Relaxed surfaces of Fe2TiO5 (Cmcm)

Miller indices refer to the conventional cell with roughly a = 3.8 Å, b = 10.0 Å, c = 10.0 Å. A slab's termination, or an adsorbate's site, needn't be the most stable one. Unless it was free, the lattice is the bulk crystal's, which may come from another functional.

A (011) slab with H added as an adsorbate (24 Fe, 1 H, 60 O and 12 Ti atoms, net moment 1 μB), relaxed in r2SCAN+U with the first 30 atoms held:
97
Lattice="7.4676 0 0 3.6995 14.015 0 0 0 25.1734" pbc="T T F"
O 3.699 10.352 6.242
O 7.432 10.352 6.242
O 5.565 8.057 6.549
O 9.3 8.058 6.55
Ti 5.564 9.839 6.687
Ti 9.298 9.841 6.687
O 5.56 12.038 6.889
O 9.294 12.037 6.887
Fe 3.691 12.398 6.858
Fe 7.425 12.397 6.858
O 3.733 0.251 7.182
O 7.466 0.253 7.18
O 1.867 4.497 7.638
O 5.601 4.497 7.638
Fe 1.836 6.516 7.588
Fe 5.571 6.514 7.587
O 3.708 6.277 8.003
O 7.442 6.278 8.002
Fe 3.718 4.146 8.206
Fe 7.453 4.146 8.206
O 5.565 9.982 8.491
O 9.299 9.984 8.492
Ti 3.743 0.537 8.924
Ti 7.476 0.538 8.922
O 3.714 12.312 8.866
O 7.448 12.31 8.865
O 3.737 2.397 9
O 7.469 2.398 9
Fe 5.566 11.964 9.116
Fe 9.3 11.963 9.117
O 1.877 0.035 9.49
O 5.611 0.036 9.484
O 5.583 7.018 9.625
O 9.31 7.021 9.618
Ti 3.709 6.552 10.048
O 3.726 4.698 10.106
O 7.456 4.689 10.107
Ti 7.447 6.54 10.109
Fe 5.582 9.1 10.163
Fe 9.317 9.105 10.166
O 3.712 8.639 10.393
O 7.445 8.646 10.404
O 5.597 11.016 10.763
O 9.335 11.028 10.772
Fe 3.744 2.953 11.023
Fe 7.459 2.957 11.027
O 3.75 0.854 11.177
O 7.481 0.856 11.178
O 1.864 2.717 11.482
O 5.6 2.703 11.467
Fe 1.878 0.599 11.614
Fe 5.613 0.626 11.646
O 3.696 6.576 11.898
O 7.465 6.564 11.938
O 5.593 8.944 12.289
O 9.334 8.953 12.281
Fe 3.723 8.478 12.506
Fe 7.464 8.478 12.489
O 5.584 12.884 12.548
Ti 5.601 11.032 12.601
Ti 9.335 11.044 12.609
O 9.327 12.901 12.576
O 3.729 10.57 13.064
O 7.466 10.579 13.058
O 3.748 3.522 13.151
O 7.458 3.511 13.194
Fe 3.744 5.6 13.497
O 1.875 1.152 13.614
O 5.607 1.194 13.682
Ti 1.859 3.01 13.669
Fe 7.466 5.659 13.688
Ti 5.613 3.058 13.777
O 1.891 5.201 13.832
O 5.563 5.316 13.834
O 3.718 7.591 14.208
O 7.488 7.681 14.219
Fe 5.591 13.45 14.446
Fe 9.332 13.465 14.463
O 5.603 11.339 14.656
O 9.337 11.308 14.685
O 3.709 13.109 15.03
O 7.445 13.115 15.027
Fe 3.747 11.098 15.079
Fe 7.47 11.115 15.077
O 1.897 3.155 15.453
O 5.618 3.369 15.51
Fe 1.918 4.963 15.813
Fe 5.639 5.237 15.865
O 7.658 5.699 15.927
Ti 3.828 7.769 15.984
Ti 7.411 7.825 15.994
O 3.604 5.696 16.075
O 3.817 9.57 16.141
O 7.405 9.612 16.179
O 5.631 7.285 16.434
O 9.344 7.812 16.746
H 9.366 8.741 17.024

A (011) slab with H added as an adsorbate (24 Fe, 1 H, 60 O and 12 Ti atoms, net moment 0.2 μB), relaxed in r2SCAN+U with the first 30 atoms held:
97
Lattice="7.4676 0 0 3.6995 14.015 0 0 0 25.1734" pbc="T T F"
O 3.699 10.352 6.242
O 7.432 10.352 6.242
O 5.565 8.057 6.549
O 9.3 8.058 6.55
Ti 5.564 9.839 6.687
Ti 9.298 9.841 6.687
O 5.56 12.038 6.889
O 9.294 12.037 6.887
Fe 3.691 12.398 6.858
Fe 7.425 12.397 6.858
O 3.733 0.251 7.182
O 7.466 0.253 7.18
O 1.867 4.497 7.638
O 5.601 4.497 7.638
Fe 1.836 6.516 7.588
Fe 5.571 6.514 7.587
O 3.708 6.277 8.003
O 7.442 6.278 8.002
Fe 3.718 4.146 8.206
Fe 7.453 4.146 8.206
O 5.565 9.982 8.491
O 9.299 9.984 8.492
Ti 3.743 0.537 8.924
Ti 7.476 0.538 8.922
O 3.714 12.312 8.866
O 7.448 12.31 8.865
O 3.737 2.397 9
O 7.469 2.398 9
Fe 5.566 11.964 9.116
Fe 9.3 11.963 9.117
O 1.879 0.035 9.482
O 5.61 0.036 9.485
O 5.58 7.029 9.613
O 9.312 7.026 9.613
O 3.724 4.699 10.099
O 7.457 4.702 10.099
Ti 3.707 6.557 10.065
Ti 7.446 6.558 10.061
Fe 5.58 9.106 10.174
Fe 9.317 9.125 10.183
O 3.709 8.643 10.403
O 7.448 8.644 10.406
O 5.591 11.024 10.776
O 9.331 11.035 10.787
Fe 3.735 2.961 11.016
Fe 7.469 2.96 11.007
O 3.75 0.859 11.18
O 7.483 0.86 11.16
O 1.864 2.72 11.459
O 5.6 2.721 11.457
Fe 1.877 0.622 11.628
Fe 5.618 0.62 11.617
O 3.708 6.563 11.904
O 7.449 6.567 11.904
O 5.588 8.947 12.29
O 9.34 8.96 12.301
Fe 3.729 8.479 12.524
Fe 7.459 8.476 12.51
O 5.577 12.898 12.549
Ti 9.331 11.044 12.643
Ti 5.598 11.052 12.611
O 9.344 12.901 12.563
O 7.453 10.537 13.028
O 3.735 3.529 13.149
O 3.74 10.595 13.113
O 7.47 3.551 13.151
Fe 7.481 5.621 13.546
O 1.825 1.19 13.624
O 5.675 1.198 13.619
Fe 3.743 5.618 13.554
Ti 1.863 3.032 13.707
Ti 5.611 3.051 13.704
O 1.861 5.266 13.802
O 5.602 5.263 13.797
O 3.746 7.581 14.189
O 7.478 7.599 14.204
Fe 9.406 13.479 14.437
Fe 5.493 13.442 14.451
O 5.707 11.444 14.738
O 9.224 11.399 14.705
Fe 7.453 10.797 15.113
Fe 3.745 11.084 15.141
O 3.687 13.127 15.071
O 7.477 13.643 15.149
H 3.77 0.518 15.527
O 1.903 3.269 15.463
O 5.589 3.272 15.461
Fe 1.895 5.131 15.807
Fe 5.612 5.136 15.809
O 3.752 5.494 15.75
O 7.484 5.484 15.788
Ti 7.482 7.633 16.02
Ti 3.744 7.71 15.997
O 3.738 9.49 16.119
O 7.479 9.385 16.291
O 1.898 7.151 16.445
O 5.598 7.151 16.447

A (011) slab with H added as an adsorbate (24 Fe, 1 H, 60 O and 12 Ti atoms, net moment 0.2 μB), relaxed in r2SCAN+U with the first 30 atoms held:
97
Lattice="7.4676 0 0 3.6995 14.015 0 0 0 25.1734" pbc="T T F"
O 3.699 10.352 6.242
O 7.432 10.352 6.242
O 5.565 8.057 6.549
O 9.3 8.058 6.55
Ti 5.564 9.839 6.687
Ti 9.298 9.841 6.687
O 5.56 12.038 6.889
O 9.294 12.037 6.887
Fe 3.691 12.398 6.858
Fe 7.425 12.397 6.858
O 3.733 0.251 7.182
O 7.466 0.253 7.18
O 1.867 4.497 7.638
O 5.601 4.497 7.638
Fe 1.836 6.516 7.588
Fe 5.571 6.514 7.587
O 3.708 6.277 8.003
O 7.442 6.278 8.002
Fe 3.718 4.146 8.206
Fe 7.453 4.146 8.206
O 5.565 9.982 8.491
O 9.299 9.984 8.492
Ti 3.743 0.537 8.924
Ti 7.476 0.538 8.922
O 3.714 12.312 8.866
O 7.448 12.31 8.865
O 3.737 2.397 9
O 7.469 2.398 9
Fe 5.566 11.964 9.116
Fe 9.3 11.963 9.117
O 1.879 0.035 9.484
O 5.61 0.036 9.485
O 5.58 7.029 9.614
O 9.312 7.027 9.614
O 3.723 4.699 10.099
O 7.458 4.702 10.1
Ti 3.708 6.557 10.065
Ti 7.445 6.558 10.063
Fe 5.58 9.108 10.176
Fe 9.317 9.121 10.181
O 3.71 8.641 10.405
O 7.447 8.646 10.408
O 5.585 11.025 10.776
O 9.339 11.033 10.785
Fe 3.735 2.96 11.015
Fe 7.468 2.959 11.008
O 3.75 0.859 11.18
O 7.483 0.857 11.162
O 1.864 2.717 11.461
O 5.6 2.719 11.458
Fe 1.878 0.62 11.626
Fe 5.618 0.619 11.618
O 3.709 6.559 11.904
O 7.448 6.57 11.907
O 5.587 8.948 12.293
O 9.342 8.958 12.302
Fe 3.729 8.474 12.524
Fe 7.46 8.48 12.516
Ti 5.604 11.048 12.612
Ti 9.327 11.042 12.637
O 5.582 12.899 12.554
O 9.336 12.902 12.564
O 7.455 10.544 13.011
O 7.469 3.547 13.149
O 3.738 10.594 13.118
O 3.734 3.523 13.151
Fe 7.48 5.626 13.55
O 1.827 1.185 13.63
O 5.672 1.194 13.625
Fe 3.742 5.612 13.554
Ti 1.86 3.03 13.705
Ti 5.612 3.048 13.704
O 1.859 5.262 13.802
O 5.602 5.259 13.797
O 3.745 7.574 14.188
O 7.481 7.603 14.212
Fe 5.498 13.435 14.448
Fe 9.396 13.468 14.438
O 5.707 11.434 14.732
O 9.23 11.395 14.706
Fe 7.448 10.756 15.125
Fe 3.735 11.077 15.129
O 3.692 13.123 15.056
O 7.474 13.68 15.119
H 3.776 0.603 15.355
O 1.898 3.264 15.463
O 5.592 3.268 15.461
O 3.751 5.487 15.744
Fe 1.893 5.126 15.807
Fe 5.611 5.133 15.81
O 7.483 5.48 15.792
Ti 7.486 7.629 16.033
Ti 3.747 7.703 15.997
O 3.744 9.49 16.108
O 7.478 9.37 16.345
O 5.59 7.144 16.45
O 1.903 7.143 16.451

A (011) slab with H added as an adsorbate (24 Fe, 1 H, 60 O and 12 Ti atoms, net moment 0.9 μB), relaxed in r2SCAN+U with the first 30 atoms held:
97
Lattice="7.4676 0 0 3.6995 14.015 0 0 0 25.1734" pbc="T T F"
O 3.699 10.352 6.242
O 7.432 10.352 6.242
O 5.565 8.057 6.549
O 9.3 8.058 6.55
Ti 5.564 9.839 6.687
Ti 9.298 9.841 6.687
O 5.56 12.038 6.889
O 9.294 12.037 6.887
Fe 3.691 12.398 6.858
Fe 7.425 12.397 6.858
O 3.733 0.251 7.182
O 7.466 0.253 7.18
O 1.867 4.497 7.638
O 5.601 4.497 7.638
Fe 1.836 6.516 7.588
Fe 5.571 6.514 7.587
O 3.708 6.277 8.003
O 7.442 6.278 8.002
Fe 3.718 4.146 8.206
Fe 7.453 4.146 8.206
O 5.565 9.982 8.491
O 9.299 9.984 8.492
Ti 3.743 0.537 8.924
Ti 7.476 0.538 8.922
O 3.714 12.312 8.866
O 7.448 12.31 8.865
O 3.737 2.397 9
O 7.469 2.398 9
Fe 5.566 11.964 9.116
Fe 9.3 11.963 9.117
O 1.877 0.036 9.485
O 5.611 0.037 9.492
O 5.576 7.024 9.616
O 9.316 7.021 9.621
Ti 7.443 6.559 10.041
O 3.721 4.69 10.105
O 7.457 4.702 10.104
Ti 3.712 6.544 10.106
Fe 5.581 9.103 10.169
Fe 9.311 9.099 10.168
O 3.709 8.646 10.41
O 7.444 8.64 10.39
O 5.596 11.03 10.775
O 9.33 11.019 10.765
Fe 3.726 2.96 11.025
Fe 7.479 2.954 11.018
O 3.744 0.854 11.181
O 7.486 0.856 11.178
O 1.867 2.707 11.46
O 5.597 2.716 11.48
Fe 5.612 0.607 11.612
Fe 1.879 0.63 11.651
O 3.732 6.562 11.934
O 7.449 6.579 11.892
O 9.32 8.949 12.301
O 5.6 8.957 12.286
Fe 3.726 8.471 12.506
Fe 7.453 8.469 12.527
O 9.329 12.895 12.544
Ti 5.593 11.037 12.605
Ti 9.335 11.038 12.596
O 5.584 12.894 12.597
O 7.481 3.532 13.143
O 3.726 10.584 13.066
O 7.462 10.595 13.067
O 3.728 3.52 13.198
Fe 7.484 5.588 13.468
O 5.615 1.164 13.623
O 1.865 1.204 13.674
Ti 5.592 3.023 13.679
Fe 3.736 5.666 13.685
Ti 1.881 3.075 13.784
O 5.634 5.217 13.842
O 1.828 5.319 13.847
O 7.407 7.571 14.232
O 3.751 7.669 14.221
Fe 9.346 13.461 14.438
Fe 5.582 13.492 14.462
O 5.603 11.234 14.72
O 9.333 11.38 14.657
Fe 7.468 11.159 15.046
O 3.731 13.113 15.029
O 7.418 13.124 15.022
Fe 3.736 11.1 15.083
O 5.633 3.18 15.459
O 1.876 3.367 15.51
Fe 5.636 4.993 15.823
Fe 1.919 5.255 15.881
O 3.872 5.62 15.892
Ti 7.402 7.604 16.014
Ti 3.736 7.817 16.014
O 7.386 5.627 16.109
O 3.488 9.612 16.169
O 7.865 9.595 16.203
H 8.834 9.629 16.325
O 9.37 7.236 16.447
O 5.621 7.667 16.489

A (011) slab with H added as an adsorbate (24 Fe, 1 H, 60 O and 12 Ti atoms, net moment 0.9 μB), relaxed in r2SCAN+U with the first 30 atoms held:
97
Lattice="7.4676 0 0 3.6995 14.015 0 0 0 25.1734" pbc="T T F"
O 3.699 10.352 6.242
O 7.432 10.352 6.242
O 5.565 8.057 6.549
O 9.3 8.058 6.55
Ti 5.564 9.839 6.687
Ti 9.298 9.841 6.687
O 5.56 12.038 6.889
O 9.294 12.037 6.887
Fe 3.691 12.398 6.858
Fe 7.425 12.397 6.858
O 3.733 0.251 7.182
O 7.466 0.253 7.18
O 1.867 4.497 7.638
O 5.601 4.497 7.638
Fe 1.836 6.516 7.588
Fe 5.571 6.514 7.587
O 3.708 6.277 8.003
O 7.442 6.278 8.002
Fe 3.718 4.146 8.206
Fe 7.453 4.146 8.206
O 5.565 9.982 8.491
O 9.299 9.984 8.492
Ti 3.743 0.537 8.924
Ti 7.476 0.538 8.922
O 3.714 12.312 8.866
O 7.448 12.31 8.865
O 3.737 2.397 9
O 7.469 2.398 9
Fe 5.566 11.964 9.116
Fe 9.3 11.963 9.117
O 1.877 0.046 9.501
O 5.612 0.047 9.494
O 5.581 7.015 9.624
O 9.313 7.02 9.619
O 3.722 4.693 10.102
O 7.458 4.692 10.103
Ti 3.71 6.555 10.079
Ti 7.445 6.552 10.082
Fe 5.583 9.111 10.173
Fe 9.317 9.109 10.171
O 3.714 8.638 10.4
O 7.446 8.638 10.401
O 5.599 11.031 10.771
O 9.333 11.03 10.767
Fe 3.755 2.96 11.007
Fe 7.439 2.955 11.005
O 3.741 0.868 11.189
O 7.488 0.875 11.191
O 1.865 2.742 11.522
O 5.595 2.711 11.453
Fe 1.876 0.584 11.62
Fe 5.61 0.612 11.643
O 3.702 6.562 11.917
O 7.463 6.559 11.921
O 5.599 8.957 12.287
O 9.334 8.961 12.277
Fe 3.73 8.486 12.513
Fe 7.464 8.488 12.511
Ti 9.337 11.041 12.61
Ti 5.602 11.05 12.612
O 5.586 12.916 12.562
O 9.325 12.902 12.563
O 7.454 3.531 13.147
O 3.734 10.579 13.057
O 7.465 10.581 13.056
O 3.746 3.528 13.15
Ti 1.864 3.057 13.556
Fe 3.72 5.639 13.595
Fe 7.493 5.645 13.603
O 1.875 1.24 13.715
O 5.61 1.19 13.655
Ti 5.6 3.048 13.745
O 1.867 5.171 13.81
O 5.595 5.282 13.808
O 3.715 7.619 14.195
O 7.511 7.624 14.194
Fe 5.595 13.451 14.473
Fe 9.329 13.455 14.462
O 5.603 11.321 14.668
O 9.338 11.319 14.66
O 3.701 13.113 15.045
O 7.458 13.115 15.045
Fe 3.742 11.1 15.085
Fe 7.475 11.1 15.084
O 1.872 3.279 15.516
O 5.609 3.314 15.487
Fe 5.612 5.199 15.815
O 3.758 5.579 15.812
O 7.469 5.577 15.795
Fe 1.881 5.298 15.917
Ti 3.75 7.784 16.003
Ti 7.478 7.787 16.004
H 1.893 2.528 16.112
O 3.75 9.565 16.131
O 7.475 9.568 16.133
O 5.614 7.296 16.44
O 9.343 7.308 16.491

A (011) slab (24 Fe, 60 O and 12 Ti atoms), relaxed in r2SCAN+U with the first 30 atoms held:
96
Lattice="7.4676 0 0 3.6995 14.015 0 0 0 25.1734" pbc="T T F"
O 3.699 10.352 6.242
O 7.432 10.352 6.242
O 5.565 8.057 6.549
O 9.3 8.058 6.55
Ti 5.564 9.839 6.687
Ti 9.298 9.841 6.687
O 5.56 12.038 6.889
O 9.294 12.037 6.887
Fe 3.691 12.398 6.858
Fe 7.425 12.397 6.858
O 3.733 0.251 7.182
O 7.466 0.253 7.18
O 1.867 4.497 7.638
O 5.601 4.497 7.638
Fe 1.836 6.516 7.588
Fe 5.571 6.514 7.587
O 3.708 6.277 8.003
O 7.442 6.278 8.002
Fe 3.718 4.146 8.206
Fe 7.453 4.146 8.206
O 5.565 9.982 8.491
O 9.299 9.984 8.492
Ti 3.743 0.537 8.924
Ti 7.476 0.538 8.922
O 3.714 12.312 8.866
O 7.448 12.31 8.865
O 3.737 2.397 9
O 7.469 2.398 9
Fe 5.566 11.964 9.116
Fe 9.3 11.963 9.117
O 1.877 0.038 9.49
O 5.611 0.038 9.49
O 5.58 7.021 9.614
O 9.313 7.022 9.614
O 3.724 4.694 10.103
O 7.457 4.695 10.103
Ti 3.71 6.55 10.064
Ti 7.444 6.55 10.065
Fe 5.583 9.108 10.17
Fe 9.317 9.108 10.17
O 3.713 8.639 10.397
O 7.447 8.64 10.397
O 5.6 11.029 10.769
O 9.333 11.029 10.769
Fe 3.733 2.956 11.027
Fe 7.467 2.956 11.028
O 3.748 0.863 11.188
O 7.482 0.863 11.188
O 1.864 2.716 11.487
O 5.598 2.716 11.488
Fe 1.878 0.621 11.645
Fe 5.613 0.622 11.648
O 3.712 6.565 11.905
O 7.446 6.565 11.905
O 5.599 8.954 12.277
O 9.333 8.954 12.278
Fe 3.729 8.485 12.505
Fe 7.463 8.485 12.505
Ti 5.602 11.043 12.609
Ti 9.336 11.043 12.61
O 5.589 12.9 12.571
O 9.323 12.899 12.571
O 3.733 10.572 13.06
O 7.466 10.572 13.06
O 3.735 3.541 13.186
O 7.469 3.541 13.186
Fe 3.745 5.629 13.557
Fe 7.479 5.629 13.558
O 1.876 1.182 13.676
O 5.61 1.182 13.676
Ti 1.869 3.04 13.752
Ti 5.602 3.041 13.751
O 1.864 5.286 13.81
O 5.598 5.285 13.809
O 3.748 7.611 14.183
O 7.482 7.611 14.183
Fe 5.594 13.447 14.468
Fe 9.328 13.447 14.468
O 5.605 11.316 14.671
O 9.338 11.315 14.671
O 3.712 13.096 15.036
O 7.446 13.096 15.035
Fe 3.742 11.078 15.087
Fe 7.476 11.078 15.087
O 1.879 3.327 15.494
O 5.613 3.327 15.494
Fe 1.887 5.196 15.817
Fe 5.621 5.196 15.816
O 3.751 5.557 15.788
O 7.485 5.557 15.788
Ti 3.75 7.753 15.987
Ti 7.483 7.753 15.987
O 3.748 9.536 16.125
O 7.481 9.536 16.125
O 5.616 7.243 16.432
O 9.35 7.243 16.432
